Relaxed point defects in Ca3Si2P4 (P21/c)

Each is one defect in a periodic cell, named by the atoms that it adds and removes. Nearby atoms may have rearranged, and its site needn't be the most stable one. Unless it was free, the lattice is the bulk crystal's, which may come from another functional.

In in place of one Si atom (Ca36InP48Si23, charge -1), loosely relaxed in r2SCAN:
108
Lattice="-9.6652 0 6.4334 1.9447 0 12.8744 0 17.2406 0" pbc="T T T"
P -0.226 11.841 1.43
P -0.7 7.559 1.571
P -0.56 16.214 1.599
P -1.044 3.213 1.793
Si -2.724 2.225 3.03
Ca -3.075 16.196 3.101
Ca -3.129 7.614 3.19
Ca -2.778 11.808 3.162
Ca 0.491 1.069 3.287
Ca 0.215 5.459 3.298
Si 0.105 15.031 3.364
Si -3.756 4.171 3.764
P -1.666 14.184 4.522
P -5.413 12.054 4.645
P -5.505 16.078 4.728
P -1.993 1.084 4.777
P -5.463 7.432 4.89
P -1.889 9.613 4.865
P -5.539 3.432 4.997
P -2.334 5.404 5.01
Si -7.194 12.793 5.879
In -0.094 12.764 5.867
Si -4.011 6.404 6.243
Ca -4.053 14.077 6.33
Ca -4.414 0.987 6.402
Ca -4.346 9.687 6.352
Ca -7.812 16.238 6.445
Ca -8.16 3.17 6.518
Ca -1.072 3.167 6.516
Ca -7.887 7.548 6.503
Ca -0.795 7.514 6.52
Ca -0.742 16.215 6.461
Si -8.224 10.836 6.618
Si -1.186 10.708 6.676
Si -5.036 4.45 6.982
P -6.674 13.823 7.836
P -6.768 9.769 7.931
P -2.815 11.806 7.904
P -3.285 7.541 8.002
P 0.301 9.709 8.019
P -6.74 1.179 8.114
P 0.341 1.185 8.122
P 0.429 13.92 8.068
P -3.164 16.175 8.098
P -3.617 3.205 8.229
P -6.824 5.186 8.214
P 0.266 5.178 8.218
Si -8.439 13.086 9.097
Si -1.377 13.092 9.137
Si -5.296 2.213 9.467
Ca -5.315 11.779 9.539
Ca -5.701 7.631 9.625
Ca 1.389 7.606 9.647
Ca -5.655 16.151 9.574
Ca 1.433 16.181 9.613
Ca -2.084 1.067 9.736
Ca -2.358 5.454 9.74
Ca -2.024 9.609 9.696
Ca -9.087 9.658 9.684
Si -2.443 15.026 9.86
Si -6.324 4.169 10.2
Si 0.769 4.168 10.206
P -7.757 12.021 10.959
P -0.919 12.052 11.123
P -4.125 14.044 11.088
P -4.575 1.066 11.219
P -8.096 16.058 11.168
P -1.007 16.079 11.217
P -8.029 7.448 11.332
P -4.436 9.657 11.322
P -8.113 3.438 11.429
P -1.021 3.441 11.436
P -4.906 5.417 11.445
P -0.941 7.44 11.359
Si -2.715 12.786 12.328
Si -6.583 6.411 12.684
Si 0.511 6.409 12.7
Ca -7.008 0.979 12.836
Ca 0.1 1.003 12.839
Ca -6.94 9.709 12.793
Ca 0.162 9.71 12.814
Ca -6.664 14.068 12.791
Ca 0.428 14.076 12.806
Ca -3.652 3.174 12.943
Ca -3.328 16.24 12.906
Ca -3.366 7.549 12.963
Si -3.729 10.826 13.064
Si -7.61 4.453 13.415
Si -0.52 4.454 13.424
P -5.408 11.822 14.304
P -2.201 13.798 14.301
P -5.857 7.549 14.441
P -2.272 9.803 14.424
P -2.234 1.206 14.542
P -5.747 16.184 14.528
P -6.192 3.205 14.656
P -2.312 5.186 14.651
Si -3.98 13.072 15.538
Si -7.869 2.219 15.898
Ca -7.965 11.799 16.019
Ca -4.609 9.625 16.12
Ca -4.656 1.078 16.162
Ca -4.936 5.446 16.17
Si -5.015 15.025 16.273
P -6.679 14.024 17.52
P -7.136 1.086 17.655
P -7.028 9.689 17.746
P -7.478 5.406 17.892

In in place of one Si atom (Ca36InP48Si23, charge +1), loosely relaxed in r2SCAN:
108
Lattice="-9.6652 0 6.4334 1.9447 0 12.8744 0 17.2406 0" pbc="T T T"
P -0.252 11.808 1.441
P -0.693 7.557 1.572
P -0.579 16.202 1.619
P -1.041 3.214 1.786
Si -2.72 2.229 3.021
Ca -3.135 7.581 3.145
Ca -2.829 11.845 3.125
Ca -3.103 16.214 3.099
Ca 0.489 1.064 3.299
Ca 0.234 5.442 3.276
Si 0.082 15.02 3.371
Si -3.75 4.175 3.756
P -1.709 14.169 4.531
P -5.435 12.056 4.655
P -5.521 16.093 4.728
P -2 1.083 4.774
P -5.437 7.443 4.88
P -1.864 9.707 4.895
P -5.531 3.456 4.997
P -2.32 5.421 4.998
Si -7.218 12.798 5.891
In -0.099 12.864 5.878
Si -3.99 6.415 6.241
Ca -4.443 9.683 6.332
Ca -4.109 14.123 6.307
Ca -4.422 1.005 6.403
Ca -8.152 3.166 6.521
Ca -1.068 3.166 6.51
Ca -0.749 7.404 6.505
Ca -7.878 7.526 6.501
Ca -7.824 16.26 6.454
Ca -0.766 16.262 6.478
Si -8.239 10.828 6.617
Si -1.321 10.487 6.814
Si -5.022 4.461 6.985
P -2.722 11.874 7.821
P -6.779 9.778 7.947
P -6.704 13.812 7.866
P -3.245 7.591 7.977
P 0.322 9.778 7.999
P -6.744 1.178 8.127
P 0.343 1.193 8.118
P 0.462 13.889 8.085
P -3.177 16.164 8.099
P -3.61 3.21 8.228
P -6.811 5.193 8.21
P 0.283 5.185 8.218
Si -8.482 13.06 9.101
Si -1.33 13.106 9.187
Si -5.291 2.215 9.466
Ca -5.683 7.618 9.613
Ca -5.366 11.785 9.551
Ca -5.668 16.159 9.584
Ca 1.447 16.208 9.61
Ca -2.084 1.071 9.733
Ca -2.352 5.454 9.725
Ca 1.442 7.571 9.664
Ca -9.071 9.61 9.665
Ca -2.017 9.584 9.782
Si -2.454 15.029 9.855
Si -6.317 4.17 10.196
Si 0.774 4.169 10.208
P -7.84 11.974 10.99
P -0.913 12.039 11.141
P -4.122 14.018 11.07
P -4.575 1.062 11.215
P -8.119 16.005 11.198
P -1.001 16.061 11.204
P -0.915 7.445 11.336
P -8.018 7.451 11.323
P -4.428 9.682 11.301
P -8.107 3.439 11.424
P -1.02 3.45 11.426
P -4.897 5.422 11.436
Si -2.716 12.788 12.336
Si -6.574 6.405 12.675
Si 0.528 6.405 12.696
Ca -7.001 0.986 12.837
Ca 0.102 1.013 12.832
Ca -6.906 9.697 12.764
Ca 0.176 9.697 12.823
Ca -6.623 14.06 12.798
Ca 0.431 14.08 12.813
Ca -3.652 3.172 12.931
Ca -3.361 7.529 12.945
Ca -3.331 16.257 12.896
Si -3.718 10.825 13.069
Si -7.6 4.449 13.408
Si -0.516 4.453 13.415
P -5.408 11.811 14.296
P -2.223 13.817 14.302
P -5.85 7.563 14.422
P -2.265 9.79 14.419
P -2.231 1.211 14.535
P -5.746 16.184 14.521
P -2.309 5.186 14.64
P -6.186 3.209 14.654
Si -3.999 13.079 15.541
Si -7.864 2.225 15.895
Ca -4.608 9.616 16.105
Ca -7.917 11.818 16.075
Ca -4.657 1.095 16.155
Ca -4.922 5.444 16.152
Si -5.024 15.037 16.274
P -6.688 14.045 17.534
P -7.134 1.092 17.653
P -7.021 9.67 17.744
P -7.466 5.404 17.894

In in place of one Si atom (Ca36InP48Si23, atomic moments summing to 0.5 μB), loosely relaxed in r2SCAN:
108
Lattice="-9.6652 0 6.4334 1.9447 0 12.8744 0 17.2406 0" pbc="T T T"
P -0.243 11.821 1.436
P -0.701 7.557 1.573
P -0.573 16.202 1.614
P -1.047 3.212 1.792
Si -2.726 2.224 3.026
Ca -2.812 11.825 3.141
Ca -3.091 16.201 3.105
Ca -3.137 7.598 3.168
Ca 0.487 1.064 3.294
Ca 0.221 5.448 3.289
Si 0.095 15.022 3.371
Si -3.756 4.171 3.763
P -1.689 14.169 4.526
P -5.426 12.053 4.652
P -5.515 16.081 4.731
P -2 1.081 4.776
P -5.454 7.435 4.886
P -1.879 9.665 4.884
P -5.539 3.44 4.997
P -2.331 5.414 5.007
Si -7.208 12.793 5.887
In -0.098 12.799 5.869
Si -4.007 6.405 6.244
Ca -4.397 9.682 6.345
Ca -4.082 14.096 6.32
Ca -4.42 0.993 6.403
Ca -7.824 16.245 6.448
Ca -8.161 3.165 6.521
Ca -1.074 3.165 6.514
Ca -7.884 7.536 6.506
Ca -0.777 7.468 6.517
Ca -0.758 16.233 6.468
Si -8.235 10.83 6.617
Si -1.241 10.63 6.737
Si -5.035 4.451 6.984
P -6.776 9.774 7.939
P -2.786 11.832 7.874
P -6.69 13.816 7.853
P -3.271 7.562 7.99
P 0.307 9.745 8.01
P -6.745 1.173 8.12
P 0.338 1.185 8.12
P 0.435 13.896 8.073
P -3.172 16.167 8.1
P -3.618 3.206 8.229
P -6.823 5.186 8.213
P 0.269 5.181 8.219
Si -8.463 13.069 9.098
Si -1.363 13.096 9.162
Si -5.298 2.212 9.466
Ca -5.341 11.779 9.545
Ca -5.7 7.622 9.619
Ca -5.663 16.153 9.584
Ca 1.438 16.191 9.614
Ca -2.088 1.068 9.735
Ca -2.359 5.451 9.734
Ca 1.407 7.588 9.657
Ca -9.078 9.631 9.674
Ca -2.026 9.595 9.735
Si -2.453 15.026 9.861
Si -6.324 4.168 10.2
Si 0.767 4.168 10.208
P -7.798 11.993 10.973
P -0.921 12.043 11.132
P -4.128 14.027 11.081
P -4.579 1.064 11.217
P -8.108 16.035 11.184
P -1.006 16.07 11.21
P -8.029 7.447 11.33
P -0.934 7.441 11.348
P -4.436 9.666 11.312
P -8.114 3.436 11.428
P -1.025 3.444 11.432
P -4.906 5.419 11.442
Si -2.719 12.785 12.334
Si -6.583 6.407 12.682
Si 0.514 6.406 12.699
Ca -7.006 0.981 12.839
Ca 0.1 1.006 12.837
Ca -6.926 9.7 12.779
Ca 0.163 9.701 12.815
Ca -6.648 14.064 12.793
Ca 0.427 14.076 12.807
Ca -3.657 3.171 12.94
Ca -3.336 16.245 12.899
Ca -3.367 7.537 12.957
Si -3.728 10.824 13.066
Si -7.61 4.45 13.414
Si -0.522 4.452 13.421
P -5.412 11.815 14.302
P -2.214 13.806 14.303
P -5.858 7.555 14.435
P -2.273 9.796 14.421
P -2.236 1.202 14.539
P -5.75 16.18 14.526
P -2.313 5.184 14.648
P -6.194 3.205 14.657
Si -3.992 13.073 15.541
Si -7.872 2.219 15.898
Ca -7.948 11.805 16.049
Ca -4.61 9.619 16.117
Ca -4.661 1.083 16.16
Ca -4.933 5.442 16.162
Si -5.022 15.028 16.275
P -6.686 14.029 17.526
P -7.139 1.087 17.655
P -7.029 9.676 17.746
P -7.477 5.405 17.894
